Relaxed structures: amorphous SiO2/HfO2 with an oxide layer of 50% Ca and 50% Li

Each slab has the added oxide between SiO2 below and HfO2 above. Learned potentials melted, quenched and relaxed it. DFT then relaxed only its middle, for up to 12 steps.

A slab (Ca4Hf24Li4O102Si24), relaxed in r2SCAN:
158
Lattice="10.5 0 0 0 10.5 0 0 0 28" pbc="T T F"
O 7.487 4.775 5.169
O 4.785 4.361 5.278
O 6.222 2.207 5.441
O 2.153 3.563 5.638
O 9.976 4.324 5.602
O 9.567 6.902 5.634
Si 6.265 3.812 5.727
O 0.274 1.742 5.928
Si 8.825 5.439 5.932
O 1.538 8.068 5.854
O 9.984 9.557 6.023
O 6.051 10.086 6.001
O 8.296 1.01 6.095
Si 0.625 3.317 6.172
Si 3.409 4.463 6.161
O 2.889 5.972 6.183
O 4.306 8.141 6.258
Si 6.728 1.001 6.425
Si 10.488 8.053 6.372
Si 9.77 0.587 6.516
Si 2.859 7.511 6.623
Si 5.507 8.925 7.004
O 6.395 3.799 7.348
O 8.242 5.737 7.418
O 6.797 7.999 7.442
O 0.604 3.731 7.727
O 3.838 4.085 7.695
O 0.049 7.833 8.024
O 9.853 0.628 8.123
O 6.477 1.127 8.053
Si 7.15 6.618 8.235
O 2.609 7.785 8.207
O 4.895 9.647 8.323
Si 5.287 4.387 8.357
O 5.663 5.964 8.423
Si 5.368 0.513 9.096
Si 1.186 7.266 9.064
Si 0.928 3.987 9.27
O 1.043 5.623 9.321
O 3.947 1.212 9.485
Si 10.191 1.375 9.555
O 7.7 6.98 9.746
O 5.337 3.683 9.757
O 1.239 0.907 9.89
O 10.22 3.017 9.852
O 2.286 3.302 9.867
O 6.256 0.066 10.345
Si 2.602 1.74 10.289
Ca 3.922 7.587 10.264
O 8.927 0.91 10.409
O 1.512 7.913 10.459
Si 7.688 0.167 11.144
Si 5.564 4.251 11.275
Si 7.974 7.505 11.303
O 8.215 9.133 11.306
O 4.887 5.723 11.378
O 7.141 4.111 11.536
O 2.826 1.569 11.881
O 9.329 6.892 12.007
O 4.803 3.18 12.197
O 6.734 7.373 12.318
O 7.372 1.02 12.442
O 3.64 8.011 12.35
Ca 1.324 8.181 12.705
Hf 8.096 2.955 12.869
Si 3.495 2.616 12.974
O 9.892 1.853 13.14
O 9.459 4.462 13.093
Hf 4.935 6.866 13.223
O 2.4 3.764 13.292
Si 9.648 6.021 13.449
Li 0.511 3.372 13.454
O 0.754 6.216 13.794
O 10.176 9.615 13.821
Si 9.822 0.65 14.205
O 4.495 5.151 14.222
Ca 7.874 8.822 14.212
O 4.142 1.978 14.318
O 7.108 3.538 14.385
O 8.697 6.699 14.572
O 5.727 7.998 14.739
O 8.336 0.699 14.932
Hf 2.396 5.129 14.901
O 3.081 7.19 14.951
Hf 5.344 3.51 15.245
O 0.549 0.979 15.306
O 0.846 3.648 15.385
Li 0.453 9.639 15.827
Li 4.568 0.877 15.851
Hf 4.215 8.409 15.98
Si 0.513 2.333 16.216
O 3.464 3.896 16.227
Ca 7.637 6.028 16.502
O 3.121 10.087 16.502
O 5.972 1.975 16.565
O 6.186 9.807 16.716
O 6.051 4.53 16.831
O 9.288 9.743 16.774
Hf 7.72 0.763 16.922
O 9.518 2.3 16.897
O 1.841 5.64 16.92
O 9.588 5.116 17.146
O 1.534 2.157 17.505
Si 0.441 5.791 17.695
O 4.627 7.614 17.692
Hf 2.751 3.863 18.089
O 7.765 7.648 18.102
O 0.304 7.307 18.178
Hf 2.692 0.476 18.26
O 3.947 2.198 18.399
Hf 5.873 3.288 18.373
Hf 9.44 8.789 18.441
O 7.64 2.192 18.486
Hf 9.157 3.554 18.5
Hf 6.112 8.789 18.456
O 0.755 4.652 18.901
O 4.307 4.73 18.943
O 7.639 4.686 18.943
O 0.902 10.112 18.877
O 7.767 10.104 18.9
O 4.31 10.011 18.986
Li 2.825 7.596 19.052
O 2.52 3.519 20.568
O 6.023 3.516 20.566
O 9.518 3.518 20.565
O 2.525 8.769 20.572
O 6.018 8.767 20.565
O 9.519 8.767 20.568
O 2.52 0.796 20.764
O 6.018 0.795 20.765
O 9.52 0.793 20.762
O 2.521 6.047 20.762
O 6.021 6.044 20.76
O 9.521 6.046 20.762
Hf 0.77 4.934 21.05
Hf 4.27 4.932 21.048
Hf 7.769 4.932 21.049
Hf 0.77 10.183 21.053
Hf 4.269 10.181 21.053
Hf 7.768 10.182 21.05
Hf 9.519 2.27 22.15
Hf 2.52 2.269 22.152
Hf 6.019 2.269 22.153
Hf 2.522 7.518 22.154
Hf 6.021 7.519 22.15
Hf 9.521 7.519 22.153
O 0.767 3.566 22.523
O 4.271 3.564 22.524
O 7.77 3.566 22.526
O 0.769 8.815 22.528
O 4.273 8.814 22.53
O 7.767 8.815 22.525
O 0.769 1.124 22.577
O 4.268 1.123 22.579
O 7.77 1.124 22.575
O 0.771 6.373 22.576
O 4.272 6.371 22.575
O 7.771 6.373 22.574

A slab (Ca4Hf24Li4O102Si24), relaxed in r2SCAN:
158
Lattice="10.5 0 0 0 10.5 0 0 0 28" pbc="T T F"
O 8.751 1.072 5.171
O 0.899 1.515 5.287
O 9.747 3.645 5.378
O 7.981 8.925 5.448
O 6.188 0.344 5.648
O 3.649 1.097 5.702
O 9.071 6.394 5.655
Si 9.928 2.061 5.758
Si 7.746 10.481 5.888
O 7.373 4.471 6.027
Si 8.949 4.845 6.16
Si 2.13 1.106 6.286
Si 8.864 7.868 6.33
O 10.311 8.581 6.409
Si 5.07 1.144 6.501
O 5.533 2.681 6.667
O 1.906 10.106 6.862
Si 6.373 3.944 7.178
O 9.815 1.931 7.387
O 2.064 2.247 7.419
O 8.029 0.079 7.494
O 5.334 5.141 7.518
Si 0.784 9.171 7.546
O 9.45 4.824 7.717
O 8.181 7.773 7.815
O 4.922 0.519 8.001
O 1.421 7.861 8.231
Si 9.256 0.728 8.326
O 7.304 3.575 8.471
O 10.433 10.126 8.558
O 3.167 4.187 8.668
Si 4.35 5.271 8.787
Si 2.384 2.801 8.883
O 3.718 6.763 8.866
Si 8.526 4.492 9.001
Si 7.98 7.462 9.357
Si 4.723 0.896 9.547
Si 2.306 7.339 9.49
O 8.015 5.875 9.616
O 3.36 1.776 9.698
O 8.895 1.083 9.84
O 1.189 3.066 9.91
O 6.062 1.68 9.993
O 6.565 7.891 10.029
O 9.258 3.737 10.178
O 5.102 5.006 10.194
O 9.14 8.22 10.169
O 1.324 6.297 10.268
O 4.569 10.131 10.498
O 2.64 8.502 10.566
Si 0.082 3.427 11.013
Si 9.191 0.921 11.43
Si 6.45 2.026 11.527
Si 3.768 9.17 11.526
O 6.832 3.625 11.607
Si 6.402 7.685 11.643
Si 5.681 4.797 11.68
Si 9.23 8.454 11.783
O 10.26 2.079 11.874
Si 0.943 6.234 11.877
O 9.757 9.989 11.928
O 0.316 4.675 12.025
O 4.913 8.118 12.041
O 7.746 1.22 12.097
O 6.581 6.118 12.11
O 10.133 7.199 12.281
O 5.153 1.721 12.402
O 7.691 8.383 12.353
Li 3.106 1.447 12.489
O 2.174 6.546 12.763
O 3.161 9.965 12.791
O 4.669 4.488 12.856
Ca 8.261 4.958 13.625
O 2.923 2.689 13.976
Hf 4.956 2.711 14.189
Ca 3.53 5.97 14.283
O 6.798 3.527 14.501
O 4.492 8.124 14.913
O 9.285 8.89 14.939
Hf 3.219 9.761 14.882
O 4.749 0.807 15.117
O 1.576 8.633 15.298
O 1.778 4.97 15.506
O 2.008 0.763 15.559
O 8.344 5.233 15.739
Hf 2.378 3.056 15.847
O 4.445 3.905 15.771
Si 0.05 8.657 15.877
Ca 8.406 0.195 16.017
Hf 6.721 4.023 16.526
O 6.791 1.925 16.669
O 6.123 6.102 16.737
Hf 5.307 7.889 16.71
O 10.488 7.225 16.77
O 0.508 2.35 16.984
O 6.573 9.573 17.003
O 10.37 9.916 16.978
O 3.832 9.602 17.114
Hf 5.27 0.746 17.151
O 3.444 6.97 17.201
O 3.412 1.847 17.293
Hf 1.649 5.934 17.274
Li 4.423 5.226 17.383
Hf 1.536 0.553 17.505
Hf 8.945 5.892 17.537
O 2.66 4.28 17.858
O 8.162 4.104 18.083
O 0.076 4.913 18.053
O 5.375 3.916 18.336
Hf 10.27 2.95 18.762
O 1.736 9.563 18.81
Hf 3.746 2.987 18.922
O 5.243 7.947 18.906
Hf 3.233 8.32 18.861
O 5.085 1.328 19.144
O 8.949 1.597 19.146
O 8.668 7.13 19.076
Li 0.225 8.341 19.144
Ca 7.284 8.926 19.101
O 1.63 1.894 19.206
O 1.804 6.896 19.18
Li 6.929 3.685 19.419
O 3.484 5.134 20.803
O 6.986 5.135 20.801
O 10.493 5.141 20.806
O 3.486 10.386 20.799
O 6.99 10.384 20.799
O 10.485 10.39 20.801
O 3.487 2.412 20.995
O 6.989 2.411 20.995
O 10.488 2.418 20.992
O 3.487 7.66 20.997
O 6.989 7.661 20.996
O 10.489 7.667 20.995
Hf 1.736 1.3 21.281
Hf 5.237 1.298 21.282
Hf 8.739 1.299 21.284
Hf 1.738 6.548 21.289
Hf 5.237 6.547 21.286
Hf 8.74 6.55 21.285
Hf 3.487 3.883 22.386
Hf 6.989 3.882 22.384
Hf 10.489 3.884 22.387
Hf 3.489 9.134 22.383
Hf 6.99 9.134 22.384
Hf 10.489 9.137 22.385
O 1.736 2.735 22.81
O 5.238 2.735 22.809
O 8.74 2.735 22.812
O 1.738 5.178 22.766
O 5.236 5.176 22.759
O 8.735 5.176 22.756
O 1.738 7.988 22.813
O 5.239 7.986 22.809
O 8.74 7.986 22.812
O 1.736 10.429 22.753
O 5.237 10.427 22.755
O 8.736 10.427 22.759

A slab (Ca4Hf24Li4O102Si24), relaxed in r2SCAN:
158
Lattice="10.5 0 0 0 10.5 0 0 0 29" pbc="T T F"
O 8.5 3.417 5.312
O 6.526 1.433 5.831
Si 7.221 2.867 6.232
O 3.839 0.305 6.4
O 5.876 3.805 6.445
Si 9.366 3.855 6.702
Si 5.399 0.698 6.797
O 0.466 3.497 6.922
O 9.153 5.465 6.854
O 6.089 9.77 7.065
O 1.533 9.385 7.251
Si 2.679 0.043 7.548
O 3.312 3.668 7.545
O 8.234 2.994 7.584
O 7.688 7.738 7.642
O 1.906 1.447 7.78
Si 1.785 3.06 7.847
Si 4.943 3.433 7.755
O 5.182 1.82 7.987
Si 8.811 6.591 7.975
O 10.291 7.312 8.167
Si 6.584 8.789 8.232
Si 1.046 8.331 8.43
O 5.672 4.279 8.935
O 2.461 7.602 8.874
O 5.242 8.067 8.855
O 3.459 9.999 8.894
O 8.081 5.749 9.172
O 1.367 3.552 9.343
O 7.314 9.8 9.281
Si 3.756 8.474 9.426
O 0.505 9.265 9.644
Si 6.741 5.023 9.878
Li 8.567 2.752 10.048
O 0.488 1.686 10.688
Si 0.648 3.332 10.765
O 5.945 6.077 10.792
Si 7.978 9.688 10.769
O 7.155 3.752 10.88
O 9.725 4.016 10.89
O 3.638 8.498 11.027
O 8.728 0.623 11.091
O 9.072 8.484 11.068
Si 0.204 8.757 11.161
O 1.204 7.565 11.587
Si 10.158 0.957 11.848
O 6.74 9.525 11.761
O 5.948 1.53 12.065
O 1.491 3.6 12.148
O 4.913 4.021 12.138
Si 6.264 3.117 12.234
Si 5.15 5.669 12.224
O 3.622 6.247 12.237
Si 2.804 7.663 12.181
O 0.367 10.022 12.207
Ca 8.413 5.086 12.721
Si 6.352 0.162 12.855
O 10.154 1.928 13.144
O 6.211 5.988 13.355
Si 0.722 3.198 13.535
O 7.167 3.436 13.485
O 2.68 8.281 13.617
O 5.145 10.005 13.692
O 7.691 0.409 13.771
O 10.28 4.507 13.99
O 1.557 2.626 14.735
Ca 1.829 10.036 14.698
Li 5.996 4.617 14.771
O 9.598 9.371 15.003
Si 5.352 9.224 15.136
Si 8.125 10.099 15.123
O 7.002 8.938 15.24
O 9.692 6.783 15.294
Si 10.127 5.214 15.537
O 4.814 7.8 15.539
Ca 2.923 6.727 15.644
Li 2.867 3.468 15.927
O 4.509 4.774 16.012
Si 10.15 8.179 16.06
O 1.229 8.284 16.079
O 8.84 4.482 16.169
O 1.116 5.048 16.157
O 4.84 10.329 16.185
Ca 10.238 1.873 16.312
O 8.208 0.525 16.424
Li 6.506 7.383 16.414
O 1.53 0.579 16.569
O 9.497 8.471 17.555
O 6.635 6.059 17.77
O 2.959 3.538 17.934
Hf 4.823 4.824 17.91
O 2.999 6.078 17.921
O 6.597 3.558 17.975
O 6.612 8.719 17.989
O 10.224 3.328 18.055
O 10.052 5.976 18.06
O 3.093 8.781 18.051
Hf 4.856 9.88 18.127
Hf 8.293 4.85 18.189
O 10.088 0.495 18.3
Hf 1.297 4.905 18.311
Hf 1.628 10.284 18.337
Hf 8.179 10.197 18.413
O 6.29 0.718 18.613
O 3.515 0.767 18.676
Hf 3.071 7.406 19.521
Hf 6.537 7.377 19.527
Hf 10.018 7.452 19.506
Hf 10.106 2.107 19.628
Hf 2.985 2.435 19.599
Hf 6.683 2.398 19.588
O 4.833 6.253 19.597
O 8.268 6.316 19.739
O 1.39 1.163 19.848
O 1.301 6.345 19.792
O 8.317 1.147 19.861
O 1.164 8.847 19.877
O 4.825 3.365 19.956
O 1.334 3.682 20.04
O 8.35 3.656 19.953
O 4.853 8.816 20.007
O 8.387 8.868 19.985
O 3.069 2.454 21.68
O 6.565 2.457 21.682
O 10.072 2.461 21.678
O 3.071 7.705 21.671
O 6.57 7.709 21.675
O 10.07 7.711 21.679
O 3.07 4.979 21.867
O 6.571 4.984 21.87
O 10.069 4.988 21.876
O 3.071 10.232 21.873
O 6.572 10.236 21.868
O 10.072 10.237 21.865
Hf 1.317 3.869 22.162
Hf 4.82 3.865 22.161
Hf 8.321 3.871 22.163
Hf 1.32 9.119 22.157
Hf 4.822 9.119 22.157
Hf 8.322 9.12 22.158
Hf 3.071 1.202 23.264
Hf 6.571 1.202 23.263
Hf 10.072 1.204 23.26
Hf 3.071 6.453 23.255
Hf 6.571 6.455 23.258
Hf 10.071 6.458 23.264
O 1.317 2.496 23.636
O 4.816 2.498 23.64
O 8.322 2.496 23.633
O 1.323 7.748 23.63
O 4.82 7.747 23.629
O 8.32 7.75 23.631
O 1.319 0.054 23.686
O 4.824 0.056 23.685
O 8.322 0.054 23.686
O 1.323 5.307 23.687
O 4.821 5.306 23.681
O 8.318 5.308 23.692

A slab (Ca4Hf24Li4O102Si24), relaxed in r2SCAN:
158
Lattice="10.5 0 0 0 10.5 0 0 0 28" pbc="T T F"
O 1.021 2.878 5.318
O 8.848 3.365 5.298
O 9.662 0.844 5.449
O 8.934 8.699 5.446
O 3.728 3.622 5.484
O 1.872 5.429 5.505
O 8.555 5.945 5.528
O 5.6 1.878 5.786
Si 10.038 2.383 5.838
O 6.349 4.383 5.78
Si 2.183 3.877 5.913
Si 7.954 4.515 6.044
O 3.03 7.819 6.132
Si 5.149 3.364 6.232
Si 9.135 7.288 6.247
Si 8.817 10.15 6.18
O 4.617 9.996 6.301
O 7.244 10.468 6.297
O 0.26 7.228 6.425
Si 1.817 6.752 6.46
Si 5.798 0.552 6.677
Si 4.233 8.568 6.967
O 5.679 7.827 7.162
O 10.024 2.492 7.466
O 2.139 3.711 7.534
O 8.223 7.359 7.606
O 8.171 4.303 7.66
O 9.385 9.998 7.681
O 4.959 3.397 7.859
O 2.187 6.271 7.971
O 5.723 0.973 8.259
Si 6.803 7.678 8.331
Si 9.48 3.697 8.408
O 0.044 4.913 8.51
O 3.749 8.803 8.481
O 1.15 9.013 8.479
Si 1.66 4.864 8.567
Li 1.11 1.743 8.924
Si 5.176 2.277 9.036
Si 10.202 9.527 8.963
O 6.932 9.028 9.22
O 6.362 6.468 9.261
Si 2.479 8.788 9.453
O 3.691 1.867 9.597
O 10.487 0.439 9.817
O 9.269 3.27 9.934
O 2.49 4.784 9.944
O 9.35 8.643 10.005
O 6.087 2.86 10.181
O 2.277 7.472 10.352
O 2.749 10.037 10.437
Ca 5.429 5.081 10.528
Li 7.648 1.795 10.609
Si 7.836 9.088 10.581
Si 3.084 1.06 10.851
Si 2.2 6.013 11.042
O 1.63 1.781 11.059
O 7.769 0.043 11.196
Si 0.317 0.788 11.424
O 0.764 5.601 11.572
O 8.606 5.762 11.568
Hf 9.8 4.31 11.681
O 7.339 8.03 11.733
O 9.799 1.929 12.053
O 3.43 5.899 12.079
O 4.009 1.111 12.15
Si 7.498 6.58 12.441
O 0.617 10.117 12.403
O 6.267 5.565 12.527
Li 6.878 0.211 12.816
O 9.122 3.786 13.487
O 7.515 1.764 13.57
Si 9.062 2.127 13.563
Si 3.013 6.077 13.707
Si 4.046 1.292 13.771
O 1.933 4.841 13.882
O 7.985 6.85 14
O 2.697 7.596 14.015
O 4.716 2.706 14.189
Ca 6.644 3.905 14.151
Ca 1.641 9.597 14.275
O 4.721 10.426 14.325
O 2.555 1.528 14.406
O 4.184 5.353 14.623
O 9.982 1.468 14.707
Hf 2.913 3.572 15.034
Si 7.246 6.841 15.446
O 5.805 7.652 15.363
O 6.631 5.407 15.901
Hf 4.732 9.214 15.954
O 1.304 3.463 16.25
O 2.775 9.35 16.389
Hf 10.226 2.156 16.581
O 8.665 3.388 16.639
Hf 4.662 5.947 16.592
O 8.187 7.497 16.579
O 2.402 6.152 16.653
O 3.904 3.947 16.845
O 5.783 10.31 17.15
O 1.15 0.894 17.513
O 9.096 0.677 17.637
O 4.337 7.764 17.569
Hf 2.276 7.808 17.806
Hf 1.488 4.57 18.003
O 0.172 8.565 18
O 10.254 5.765 18.092
Ca 3.398 0.718 18.205
Hf 7.161 0.661 18.38
O 5.311 5.442 18.409
Hf 8.979 7.455 18.381
O 5.427 1.912 18.535
O 0.042 3.188 18.482
Hf 8.807 4.165 18.457
Hf 4.595 3.639 18.781
Hf 0.188 10.419 18.8
O 2.704 2.874 18.973
O 7.873 9.323 19.048
O 7.805 2.49 19.114
O 7.863 5.93 19.07
O 2.411 6.043 19.106
O 2.205 9.508 19.125
Li 5.173 7.183 19.257
O 3.915 0.676 20.704
O 9.162 0.673 20.684
O 3.913 4.175 20.703
O 9.163 4.168 20.688
O 3.916 7.67 20.702
O 9.163 7.674 20.686
O 1.387 0.672 20.891
O 6.634 0.669 20.887
O 1.389 4.169 20.893
O 6.633 4.171 20.881
O 1.389 7.674 20.892
O 6.634 7.669 20.878
Hf 2.505 2.42 21.189
Hf 7.752 2.421 21.166
Hf 2.506 5.922 21.186
Hf 7.753 5.92 21.166
Hf 2.503 9.423 21.185
Hf 7.751 9.42 21.165
Hf 5.17 0.668 22.285
Hf 10.41 0.67 22.274
Hf 5.17 4.17 22.282
Hf 10.415 4.168 22.276
Hf 5.172 7.668 22.281
Hf 10.414 7.671 22.273
O 9.12 2.42 22.641
O 9.121 5.921 22.64
O 9.118 9.426 22.639
O 1.062 2.418 22.71
O 3.876 2.424 22.662
O 6.318 2.421 22.699
O 1.061 5.92 22.703
O 3.874 5.922 22.662
O 6.319 5.92 22.697
O 1.06 9.421 22.706
O 3.874 9.423 22.657
O 6.318 9.414 22.699

A slab (Ca4Hf24Li4O102Si24), relaxed in r2SCAN:
158
Lattice="10.5 0 0 0 10.5 0 0 0 28" pbc="T T F"
O 0.058 4.29 5.243
O 0.013 8.662 5.235
O 8.322 10.027 5.314
O 9.067 2.102 5.352
O 1.52 6.485 5.486
O 8.272 7.332 5.509
O 6.614 1.457 5.633
O 2.605 4.09 5.608
O 2.578 8.879 5.575
O 8.034 4.657 5.705
Si 9.26 3.594 5.912
Si 9.034 8.709 5.885
Si 8.101 0.973 5.988
Si 1.323 4.971 5.983
Si 1.286 8.006 5.964
O 4.821 10.1 5.998
O 4.25 2.17 6.092
O 4.728 7.453 6.129
O 4.949 4.838 6.431
Si 3.943 8.838 6.425
Si 5.319 1.043 6.488
Si 3.852 3.66 6.521
Si 8.076 6.075 6.513
Si 5.199 6.271 7.135
O 6.773 6.34 7.396
O 9.481 3.463 7.529
O 9.126 8.83 7.509
O 8.233 0.871 7.611
O 1.112 4.947 7.611
O 9.29 6.03 7.594
O 1.049 8.034 7.576
O 3.565 8.89 8.004
O 5.707 0.946 8.079
O 3.523 3.583 8.081
Si 10.117 4.784 8.233
Si 10.39 8.672 8.512
O 4.507 6.543 8.583
Si 7.152 0.854 8.83
O 1.491 1.993 8.858
O 0.279 10.181 8.862
Si 2.65 3.064 9.309
Si 3.762 7.822 9.251
Si 0.725 0.897 9.758
O 7.42 2.182 9.783
O 9.931 4.745 9.81
O 7.275 10.102 9.837
O 10.168 7.831 9.875
O 2.123 4.357 10.101
O 2.516 7.102 10.056
O 3.66 2.238 10.334
O 7.278 5.338 10.326
O 9.96 1.613 10.426
O 4.542 8.686 10.369
O 1.806 0.343 10.834
Si 8.705 5.035 10.868
Si 2.752 5.647 10.88
Si 8.56 2.11 11.003
Ca 5.75 3.936 11.058
O 4.301 5.515 11.209
Si 3.026 1.221 11.467
Si 9.816 7.773 11.476
Si 7.535 9.953 11.457
O 8.592 3.569 11.695
O 8.672 8.879 11.7
O 9.34 6.215 11.854
Si 4.701 9.191 11.905
O 4.144 0.228 12.005
O 7.938 0.962 11.973
Li 2.204 7.801 12.248
O 6.266 9.37 12.226
O 2.049 5.831 12.316
O 2.376 2.175 12.572
O 0.425 8.081 12.569
O 3.995 8.236 12.966
O 5.222 3.909 13.292
O 10.274 1.904 13.382
Ca 4.079 5.968 13.504
Si 1.331 1.95 13.797
Ca 0.537 5.96 13.845
Li 0.867 8.964 14.156
O 1.741 0.499 14.487
O 7.692 0.26 14.581
O 1.571 3.297 14.693
O 2.007 7.433 14.711
Hf 8.815 1.8 14.791
Li 3.847 8.525 14.928
O 7.768 3.453 15.035
Hf 5.768 3.75 15.076
O 6.155 5.787 15.384
O 5.472 1.857 15.908
O 5.521 8.914 16.034
O 10.389 1.542 16.096
O 3.969 4.224 16.221
O 0.348 8.892 16.223
Hf 6.599 0.199 16.251
O 0.934 5.556 16.434
Hf 6.874 7.333 16.374
Hf 1.453 0.19 16.458
O 3.85 6.915 16.496
Hf 2.025 3.692 16.596
Hf 1.882 7.388 16.677
O 8.028 1.571 16.873
O 8.74 6.733 16.913
O 2.916 9.348 16.901
O 7.932 9.164 16.956
Li 7.361 3.324 17.215
O 2.422 1.763 17.272
O 0.395 3.607 17.826
Hf 4.39 5.509 17.91
Hf 9.608 8.776 17.892
Hf 9.665 1.995 17.97
Ca 4.554 2.074 17.985
Hf 9.803 5.42 18.006
O 5.911 7.086 18.041
Hf 4.529 8.733 18.021
O 5.73 0.09 18.193
O 5.869 3.939 18.199
O 0.257 10.485 18.258
O 0.411 7.278 18.431
O 8.554 3.854 18.495
O 2.845 4.249 18.555
O 3.099 7.133 18.798
O 8.452 1.344 19.469
O 3.503 9.765 19.576
O 0.521 1.933 19.696
O 0.28 5.222 19.829
O 8.476 6.264 19.801
O 5.06 5.478 19.918
O 8.649 9.095 19.857
O 5.964 8.852 19.999
Hf 1.853 0.302 20.199
Hf 1.567 3.647 20.163
Hf 6.551 3.96 20.184
Hf 6.993 0.198 20.266
O 5.857 2.038 20.339
Hf 1.459 6.909 20.42
O 1.001 8.877 20.535
O 2.88 2.198 20.69
Hf 7.131 7.381 20.946
Hf 9.551 1.883 21.109
O 8.184 3.378 21.231
O 2.495 5.104 21.169
Hf 9.34 5.191 21.326
Hf 4.339 9.018 21.402
O 7.061 5.454 21.633
O 3.043 7.431 21.628
Hf 9.724 9.162 21.568
O 0.372 0.433 21.719
Hf 4.349 5.691 21.733
O 8.373 0.339 21.774
Hf 4.466 1.788 21.772
O 0.147 3.571 21.752
O 10.423 6.851 21.812
O 3.144 0.08 21.932
O 5.657 0.099 21.892
O 4.797 3.738 22.247
O 5.428 7.404 22.165
O 8.19 8.139 22.339

A slab (Ca4Hf24Li4O102Si24), relaxed in r2SCAN:
158
Lattice="10.5 0 0 0 10.5 0 0 0 28" pbc="T T F"
O 4.976 3.59 5.322
O 7.311 4.863 5.373
O 5.118 6.359 5.382
O 6.064 8.851 5.434
O 5.819 0.955 5.523
O 8.697 2.614 5.628
O 8.28 0.032 5.654
O 0.345 1.408 5.7
O 3.318 1.573 5.8
Si 5.746 4.946 5.838
O 3.46 8.271 6.037
Si 4.845 2.131 6.074
O 9.864 5.05 6.131
Si 5.002 7.804 6.111
Si 6.719 10.214 6.059
Si 9.296 1.217 6.204
Si 8.514 4.124 6.185
Si 1.825 1.175 6.378
O 1.703 10.051 6.383
O 1.164 7.209 6.589
Si 2.095 8.552 6.863
Si 0.31 5.913 7.163
O 5.679 4.941 7.471
O 5.481 2.404 7.584
O 1.847 2.175 7.666
O 7.958 3.794 7.682
O 5.318 7.782 7.711
O 6.62 9.999 7.696
O 9.252 0.925 7.833
O 1.253 4.799 7.895
Si 6.4 3.652 8.155
O 9.771 6.56 8.188
O 2.117 8.838 8.462
Si 1.799 3.466 8.644
Si 5.643 9.071 8.645
O 8.858 8.914 8.862
O 4.357 10.012 8.963
Si 8.939 0.036 9.158
Li 9.311 3.478 9.42
Si 9.545 7.511 9.507
Si 2.878 9.763 9.54
O 3.01 3.901 9.594
O 0.666 2.785 9.702
O 6.444 3.836 9.715
O 2.271 0.72 9.778
O 7.667 0.87 9.852
O 0.515 7.802 10.04
O 10.213 0.286 10.104
O 6.274 8.566 10.05
Si 0.923 1.31 10.468
O 2.712 6.344 10.543
O 8.725 6.711 10.663
O 2.771 8.925 10.903
Si 3.01 4.806 11.013
Si 1.784 7.594 11.026
O 9.238 4.112 11.067
Si 7.101 1.239 11.342
Si 6.06 4.106 11.27
O 4.554 4.574 11.484
Si 6.471 8.967 11.617
O 5.964 0.07 11.692
O 6.248 2.551 11.799
Si 8.673 5.439 11.769
O 1.046 1.39 12.04
O 7.038 5.168 11.967
O 1.956 4.424 12.134
O 8.012 9.142 12.088
O 8.386 1.203 12.331
O 1.21 7.671 12.48
O 5.688 8.03 12.643
Ca 0.114 3.336 12.665
O 9.406 5.541 13.224
Si 8.379 10.309 13.247
Ca 1.309 9.776 13.306
O 3.723 9.287 13.75
O 3.809 6.474 13.785
Si 4.572 7.856 13.847
Ca 5.116 0.659 13.858
Ca 1.559 6.114 13.923
O 9.716 10.001 14.008
O 7.177 10.491 14.308
Li 8.985 5.795 15.116
O 1.981 0.376 15.229
Li 3.825 5.277 15.273
O 1.712 8.079 15.26
O 5.132 8.058 15.408
O 2.019 4.495 15.451
Li 8.556 9.745 15.553
Hf 3.243 9.447 15.851
O 4.782 0.207 16.013
O 7.637 5.886 16.586
O 10.293 2.471 16.718
O 10.381 5.976 16.729
O 7.569 2.47 16.807
O 5.071 2.74 16.775
O 5.071 5.692 16.757
O 9.97 9.497 16.824
Hf 0.886 0.65 16.934
O 7.178 9.438 16.966
Hf 1.221 3.972 17.11
Hf 6.35 7.514 17.051
Hf 0.908 7.826 17.063
Hf 6.296 0.856 17.184
Hf 6.478 4.191 17.232
O 2.211 2.054 17.518
O 2.086 9.583 17.502
O 2.505 6.931 17.67
Hf 9.027 2.438 18.384
Hf 3.903 2.562 18.411
O 2.743 4.307 18.391
Hf 9.096 5.933 18.37
Hf 3.939 5.96 18.448
O 7.881 7.581 18.496
Hf 8.79 9.434 18.484
O 7.857 0.745 18.631
O 7.922 4.244 18.628
O 5.237 7.562 18.683
O 10.395 0.76 18.811
O 5.146 0.95 18.789
O 10.424 4.218 18.812
O 5.261 4.204 18.895
O 10.353 7.725 18.859
O 4.005 2.486 20.52
O 9.256 2.482 20.519
O 4.007 5.979 20.514
O 9.254 5.984 20.515
O 4.004 9.495 20.512
O 9.253 9.494 20.511
O 1.28 2.484 20.718
O 6.53 2.481 20.708
O 1.277 5.981 20.712
O 6.528 5.977 20.715
O 1.278 9.486 20.708
O 6.527 9.48 20.712
Hf 0.161 0.734 21.003
Hf 5.411 0.731 21
Hf 0.164 4.231 21.006
Hf 5.412 4.228 21.005
Hf 0.165 7.734 20.998
Hf 5.417 7.729 21.002
Hf 2.748 2.482 22.106
Hf 7.995 2.478 22.101
Hf 2.75 5.981 22.097
Hf 8 5.978 22.1
Hf 2.749 9.486 22.096
Hf 8 9.483 22.097
O 1.596 0.731 22.529
O 4.038 0.734 22.474
O 6.844 0.731 22.526
O 9.287 0.731 22.476
O 1.599 4.235 22.532
O 4.04 4.233 22.478
O 6.847 4.227 22.53
O 9.287 4.233 22.474
O 1.603 7.734 22.52
O 4.041 7.735 22.467
O 6.853 7.729 22.526
O 9.292 7.735 22.468
